Relaxed structures from a DFT study of a free-standing (111) film of 5 cation layers cut from polar orthorhombic (Pca21) ZrO2; polar axis c, 1×2 cell, with 1 × (F⁻ added on the positive face and O replaced by F on the negative face) per 92 Å² cell

They can include metastable forms, forms that only their symmetry keeps from distorting, and reference structures, such as a clean host or a free molecule. Many lattices were held, and may come from another functional. Learned potentials proposed many of the starting structures, and made any amorphous part.

A film (2 F, 79 O and 40 Zr atoms), relaxed in r2SCAN+rVV10:
121
Lattice="7.1749 0 0 7.1432 12.7555 0 0 0 28.9" pbc="T T F"
F 9.987 10.965 7.025
O 4.615 6.344 7.821
O 0.929 0.181 7.857
O 8.715 5.731 7.931
O 12.377 12.306 7.878
O 3.581 2.608 8.044
O 7.139 8.745 8.003
O 6.925 2.628 8.489
O 10.505 8.813 8.612
Zr 3.482 4.922 8.663
Zr 7.019 11.441 8.674
Zr 5.178 1.409 8.785
Zr 1.81 1.683 8.78
Zr 8.729 7.73 8.803
Zr 5.353 7.993 8.757
Zr 10.762 11.013 8.793
Zr 7.271 4.627 9.066
O 3.363 0.296 9.441
O 12.601 10.141 9.454
O 9.049 3.729 9.647
O 6.923 6.631 9.553
O 8.728 10.854 9.626
O 5.181 4.439 9.686
O 6.451 0.125 10.024
O 10.056 6.386 10.012
O 4.669 2.04 10.739
O 8.272 8.407 10.731
O 1.561 1.444 10.819
O 5.139 7.867 10.808
O 10.803 11.005 11.094
O 7.242 4.605 11.168
Zr 3.482 0.434 11.593
Zr 5.352 3.709 11.728
Zr 7.039 6.863 11.668
Zr 8.95 10.106 11.666
Zr 8.87 3.359 11.845
Zr 12.404 9.787 11.752
O 6.945 10.877 11.781
Zr 7.18 0.266 11.941
O 3.377 4.49 11.888
Zr 10.741 6.649 11.912
O 10.532 8.692 12.417
O 6.959 2.303 12.456
O 5.431 5.807 12.517
O 9.017 12.176 12.52
O 5.168 0.116 12.645
O 8.748 6.511 12.662
O 2.906 2.011 12.923
O 6.447 8.438 12.916
O 8.267 4.06 13.744
O 11.828 10.444 13.703
O 5.153 3.495 13.811
O 8.717 9.867 13.771
O 7.224 0.246 14.131
O 10.801 6.642 14.133
Zr 7.032 2.484 14.618
Zr 10.607 8.864 14.575
Zr 8.948 5.741 14.713
Zr 12.502 12.105 14.696
O 3.368 0.125 14.816
Zr 5.237 5.401 14.781
O 6.942 6.51 14.784
Zr 8.813 11.764 14.764
Zr 3.574 2.275 14.872
Zr 7.141 8.658 14.857
O 3.35 4.318 15.422
O 6.92 10.689 15.401
O 5.419 1.445 15.478
O 8.992 7.837 15.485
O 1.578 2.116 15.595
O 5.138 8.505 15.596
O 6.483 4.074 15.906
O 10.046 10.434 15.891
O 4.667 6.049 16.708
O 8.238 12.413 16.702
O 8.746 5.531 16.798
O 12.314 11.89 16.782
O 3.629 2.289 17.089
O 7.178 8.659 17.088
Zr 7 10.872 17.543
Zr 1.778 1.351 17.646
Zr 3.428 4.491 17.571
O 6.942 2.138 17.729
Zr 5.33 7.734 17.652
Zr 5.222 1.054 17.79
Zr 8.79 7.456 17.791
O 10.514 8.529 17.765
Zr 10.711 10.718 17.835
Zr 7.16 4.302 17.851
O 6.914 6.326 18.386
O 10.483 12.722 18.376
O 8.994 3.458 18.457
O 12.554 9.851 18.456
O 5.16 4.099 18.584
O 8.713 10.46 18.574
O 10.084 6.099 18.878
O 13.636 12.426 18.887
O 1.5 1.157 19.673
O 4.672 1.707 19.68
O 5.137 7.574 19.722
O 8.194 8.078 19.704
O 10.767 10.708 20.045
O 7.201 4.344 20.083
Zr 5.312 3.476 20.586
Zr 6.998 6.457 20.588
Zr 12.287 9.409 20.592
Zr 8.896 9.849 20.574
Zr 3.397 0.201 20.685
Zr 8.783 2.917 20.687
O 3.306 4.14 20.725
Zr 10.569 6.351 20.818
O 6.861 10.404 20.814
Zr 14.126 12.735 20.825
O 6.865 2.112 21.344
O 10.449 8.516 21.339
O 8.816 11.86 21.341
O 5.277 5.52 21.37
O 8.713 6.121 21.542
O 12.292 12.431 21.531
O 2.791 1.736 21.795
F 6.32 8.053 21.875

A film (2 F, 79 O and 40 Zr atoms), relaxed in r2SCAN+rVV10:
121
Lattice="7.1749 0 0 7.1432 12.7555 0 0 0 28.5" pbc="T T F"
F 11.945 9.753 6.975
O 1.075 0.013 7.424
O 4.48 6.507 7.534
O 8.705 5.733 7.561
O 12.36 12.275 7.576
O 3.548 2.487 7.683
O 7.231 8.968 7.75
O 6.963 2.576 8.091
Zr 5.311 8.156 8.344
Zr 7.063 11.333 8.268
Zr 1.803 1.606 8.41
Zr 3.439 4.988 8.37
Zr 5.183 1.398 8.453
Zr 8.689 7.742 8.508
O 10.373 8.908 8.582
Zr 10.901 10.974 8.604
Zr 7.276 4.615 8.678
O 3.39 0.255 9.136
O 6.901 6.659 9.131
O 5.194 4.416 9.245
O 9.049 3.716 9.264
O 12.681 10.2 9.342
O 8.743 10.911 9.32
O 6.551 0.118 9.625
O 9.956 6.376 9.713
O 4.703 2.035 10.388
O 5.113 7.857 10.433
O 8.189 8.43 10.426
O 1.596 1.455 10.466
O 7.237 4.622 10.777
O 10.823 11.01 10.767
Zr 3.486 0.446 11.27
Zr 7.021 6.856 11.279
Zr 8.949 10.112 11.328
Zr 5.362 3.715 11.367
Zr 8.874 3.365 11.471
O 3.395 4.488 11.483
Zr 12.433 9.762 11.466
O 6.962 10.887 11.545
Zr 7.191 0.258 11.56
Zr 10.741 6.667 11.583
O 6.972 2.31 12.08
O 10.528 8.698 12.085
O 5.432 5.803 12.164
O 9.034 12.181 12.177
O 5.187 0.128 12.291
O 8.729 6.512 12.311
O 2.91 2.035 12.571
O 6.419 8.4 12.591
O 5.16 3.494 13.442
O 8.271 4.064 13.374
O 8.72 9.861 13.435
O 11.807 10.458 13.383
O 7.241 0.267 13.781
O 10.797 6.638 13.778
Zr 7.044 2.481 14.248
Zr 10.602 8.871 14.248
Zr 12.521 12.121 14.345
Zr 5.242 5.398 14.433
Zr 8.94 5.739 14.359
Zr 8.815 11.769 14.412
O 3.374 0.132 14.46
Zr 3.58 2.278 14.522
O 6.942 6.509 14.462
Zr 7.145 8.656 14.518
O 6.922 10.695 15.047
O 5.428 1.452 15.126
O 3.356 4.319 15.065
O 8.995 7.831 15.144
O 1.583 2.131 15.245
O 5.139 8.51 15.256
O 6.484 4.068 15.548
O 10.029 10.438 15.556
O 8.235 12.422 16.35
O 8.75 5.525 16.446
O 4.667 6.05 16.356
O 12.316 11.894 16.429
O 3.634 2.291 16.737
O 7.183 8.664 16.739
Zr 3.43 4.491 17.218
Zr 7.003 10.877 17.191
Zr 1.781 1.355 17.295
Zr 5.333 7.735 17.303
Zr 5.226 1.057 17.441
O 6.945 2.141 17.385
Zr 8.794 7.453 17.441
O 10.516 8.53 17.418
Zr 7.163 4.3 17.495
Zr 10.715 10.721 17.489
O 6.917 6.327 18.033
O 10.486 12.725 18.026
O 8.998 3.459 18.107
O 12.559 9.852 18.107
O 5.163 4.102 18.231
O 8.714 10.467 18.228
O 10.088 6.099 18.528
O 13.637 12.427 18.538
O 1.503 1.159 19.323
O 4.674 1.71 19.33
O 5.141 7.574 19.372
O 8.196 8.08 19.352
O 7.204 4.347 19.73
O 10.771 10.71 19.697
Zr 5.316 3.479 20.233
Zr 7.002 6.458 20.237
Zr 12.29 9.41 20.243
Zr 8.897 9.852 20.224
Zr 3.399 0.204 20.337
Zr 8.786 2.92 20.336
O 3.31 4.141 20.376
Zr 10.573 6.352 20.468
O 6.863 10.407 20.466
Zr 14.129 12.737 20.475
O 6.868 2.115 20.994
O 5.282 5.521 21.02
O 10.452 8.518 20.99
O 8.819 11.862 20.993
O 8.717 6.122 21.19
O 12.295 12.436 21.183
O 2.792 1.739 21.445
F 6.324 8.054 21.525

A film (2 F, 79 O and 40 Zr atoms), relaxed in r2SCAN+rVV10:
121
Lattice="7.1749 0 0 7.1432 12.7555 0 0 0 28.9" pbc="T T F"
F 6.532 4.576 7.015
O 12.316 11.641 7.758
O 8.22 12.736 7.825
O 8.872 5.864 7.883
O 4.584 6.449 7.939
O 3.532 2.587 7.994
O 7.18 8.882 8.061
O 10.532 8.939 8.521
O 7.052 2.454 8.568
Zr 6.968 11.373 8.639
Zr 1.812 1.596 8.735
Zr 3.452 4.986 8.657
Zr 7.266 4.628 8.802
Zr 8.779 7.767 8.805
Zr 5.417 8.037 8.8
Zr 5.14 1.847 9.012
Zr 10.888 10.974 9.024
O 3.519 0.33 9.449
O 5.218 4.121 9.523
O 6.965 6.625 9.468
O 9.049 3.759 9.564
O 12.652 10.061 9.726
O 8.756 10.825 9.673
O 6.369 0.121 9.94
O 10.053 6.441 10.045
O 8.268 8.394 10.746
O 1.581 1.424 10.78
O 5.156 7.78 10.837
O 4.605 2.099 10.911
O 7.23 4.644 11.123
O 10.822 11.014 11.159
Zr 3.459 0.435 11.633
Zr 7.077 6.812 11.614
Zr 8.926 10.11 11.682
Zr 8.863 3.382 11.766
Zr 5.42 3.785 11.781
O 3.403 4.504 11.821
Zr 12.436 9.719 11.845
Zr 7.149 0.256 11.881
O 6.941 10.894 11.858
Zr 10.744 6.648 11.955
O 6.966 2.315 12.402
O 10.542 8.691 12.443
O 8.998 12.181 12.515
O 5.455 5.808 12.555
O 5.168 0.137 12.655
O 8.749 6.508 12.683
O 2.828 2.028 12.941
O 6.486 8.401 12.93
O 8.257 4.07 13.709
O 11.83 10.443 13.749
O 5.158 3.49 13.815
O 8.725 9.867 13.796
O 7.232 0.267 14.108
O 10.799 6.629 14.156
Zr 7.053 2.475 14.586
Zr 10.601 8.868 14.614
Zr 8.938 5.722 14.724
Zr 12.521 12.123 14.701
O 3.369 0.125 14.803
Zr 5.245 5.4 14.817
O 6.944 6.509 14.838
Zr 8.806 11.771 14.763
Zr 3.565 2.27 14.864
Zr 7.15 8.653 14.877
O 3.352 4.31 15.428
O 6.923 10.696 15.405
O 5.428 1.451 15.476
O 8.995 7.829 15.504
O 1.573 2.128 15.607
O 5.143 8.499 15.611
O 6.5 4.06 15.905
O 10.03 10.44 15.913
O 4.669 6.041 16.729
O 8.229 12.424 16.7
O 8.753 5.521 16.811
O 12.314 11.894 16.785
O 3.627 2.282 17.09
O 7.185 8.664 17.102
Zr 3.426 4.481 17.581
Zr 7.002 10.875 17.55
Zr 1.776 1.35 17.655
Zr 5.338 7.735 17.665
Zr 5.222 1.057 17.795
O 6.941 2.137 17.754
Zr 8.795 7.449 17.802
O 10.517 8.526 17.772
Zr 10.714 10.719 17.847
Zr 7.162 4.294 17.856
O 6.916 6.323 18.393
O 10.482 12.721 18.383
O 8.996 3.453 18.469
O 12.558 9.85 18.465
O 5.162 4.094 18.59
O 8.713 10.467 18.586
O 10.086 6.095 18.89
O 13.635 12.423 18.895
O 1.502 1.153 19.684
O 4.669 1.705 19.687
O 5.14 7.572 19.732
O 8.196 8.076 19.713
O 7.203 4.342 20.091
O 10.77 10.706 20.056
Zr 5.314 3.473 20.592
Zr 7.001 6.453 20.597
Zr 12.289 9.407 20.603
Zr 8.897 9.848 20.583
Zr 3.397 0.2 20.695
Zr 8.784 2.914 20.697
O 3.307 4.136 20.735
Zr 10.57 6.347 20.829
O 6.862 10.402 20.825
Zr 14.128 12.732 20.833
O 10.451 8.515 21.349
O 6.865 2.109 21.352
O 5.28 5.516 21.377
O 8.817 11.858 21.351
O 12.294 12.43 21.54
O 8.715 6.118 21.552
O 2.791 1.734 21.806
F 6.322 8.05 21.885
